Relaxed surfaces of CuAu (I41/amd)

Miller indices refer to the conventional cell with roughly a = 3.9 Å, c = 7.9 Å. A slab's termination, or an adsorbate's site, needn't be the most stable one. Unless it was free, the lattice is the bulk crystal's, which may come from another functional.

A (112) slab (14 Au and 14 Cu atoms), relaxed in r2SCAN:
28
Lattice="4.8597 0 0 0 5.3798 0 0 0 27.6616" pbc="T T F"
Au 3.896 1.382 7.059
Au 1.467 5.343 7.059
Cu 1.536 2.655 7.224
Cu 3.966 4.069 7.224
Cu 0.006 0.001 9.347
Cu 2.436 1.344 9.347
Au 4.834 2.681 9.372
Au 2.404 4.044 9.372
Au 3.371 0.005 11.583
Au 0.941 1.34 11.583
Cu 3.374 2.694 11.609
Cu 0.944 4.031 11.609
Cu 1.882 0.001 13.831
Cu 4.312 1.344 13.831
Au 1.882 2.684 13.831
Au 4.312 4.041 13.831
Au 0.393 0.005 16.079
Au 2.822 1.34 16.079
Cu 0.389 2.694 16.052
Cu 2.819 4.031 16.052
Cu 3.758 0.001 18.315
Cu 1.328 1.344 18.315
Au 3.79 2.681 18.29
Au 1.36 4.044 18.29
Cu 2.228 2.655 20.438
Cu 4.658 4.069 20.438
Au 4.727 1.382 20.603
Au 2.297 5.343 20.603

A (001) slab (8 Au and 8 Cu atoms), relaxed in r2SCAN:
16
Lattice="3.8041 0 0 0 3.8041 0 0 0 28.3856" pbc="T T F"
Au 1.902 1.902 7.073
Cu 0 0 7.277
Au 1.902 0 9.127
Cu 0 1.902 9.13
Au 0 0 11.144
Cu 1.902 1.902 11.164
Cu 1.902 0 13.179
Au 0 1.902 13.179
Cu 0 0 15.207
Au 1.902 1.902 15.207
Au 1.902 0 17.242
Cu 0 1.902 17.222
Au 0 0 19.258
Cu 1.902 1.902 19.256
Cu 1.902 0 21.108
Au 0 1.902 21.313

A (213) slab (16 Au and 16 Cu atoms), relaxed in r2SCAN:
32
Lattice="4.8597 0 0 1.4889 8.375 0 0 0 25.3729" pbc="T T F"
Cu 2.497 1.535 7.501
Au 4.866 2.669 7.565
Au 2.421 4.076 7.765
Cu 4.901 5.175 8.281
Cu 2.474 6.485 8.628
Au 4.823 7.73 8.689
Au 0.887 0.621 9.267
Cu 3.447 1.927 9.724
Cu 0.992 3.279 10.017
Au 3.35 4.569 10.379
Au 5.769 5.93 10.696
Cu 3.383 7.191 11.047
Cu 4.316 0.1 11.448
Au 1.881 1.392 11.785
Au 4.312 2.696 12.166
Cu 1.864 3.982 12.51
Cu 4.33 5.285 12.863
Au 1.882 6.57 13.207
Au 4.312 7.875 13.588
Cu 0.389 0.792 13.925
Cu 2.81 2.075 14.326
Au 5.284 3.336 14.677
Au 2.844 4.698 14.994
Cu 5.201 5.988 15.356
Cu 2.747 7.339 15.649
Au 3.817 0.271 16.106
Au 1.371 1.537 16.684
Cu 3.72 2.781 16.745
Cu 1.293 4.092 17.092
Au 3.772 5.19 17.608
Au 1.328 6.598 17.808
Cu 3.696 7.731 17.872

A (111) slab (18 Au and 18 Cu atoms), relaxed in r2SCAN:
36
Lattice="5.3798 0 0 -2.6899 8.5299 0 0 0 25.0688" pbc="T T F"
Au -0.171 3.741 7.264
Cu 2.544 3.709 7.302
Au 3.833 1.407 7.695
Cu 1.197 1.543 7.882
Au 2.694 7.73 8.304
Cu -0.047 7.757 8.455
Au 1.296 5.432 8.847
Cu -1.409 5.438 8.95
Au 2.623 3.03 9.748
Cu -0.048 3.028 9.753
Cu 3.998 0.687 10.299
Au 1.295 0.64 10.356
Au -0.002 6.811 10.919
Cu 2.677 6.802 10.877
Au -1.353 4.499 11.585
Cu 1.329 4.535 11.574
Cu 2.673 2.154 12.226
Au -0.02 2.163 12.263
Cu -1.328 8.32 12.843
Au 1.365 8.31 12.806
Cu 0.016 5.939 13.495
Au 2.698 5.975 13.484
Au 1.347 3.663 14.15
Cu 4.048 3.672 14.192
Au 2.74 1.304 14.713
Cu 0.037 1.257 14.769
Au -1.278 7.444 15.321
Cu 1.393 7.446 15.315
Cu 2.754 5.036 16.119
Au 0.049 5.041 16.221
Cu 1.392 2.717 16.614
Au 4.031 2.744 16.765
Cu 2.838 0.401 17.187
Au 0.202 0.537 17.373
Au 1.516 6.733 17.805
Cu -1.199 6.764 17.767
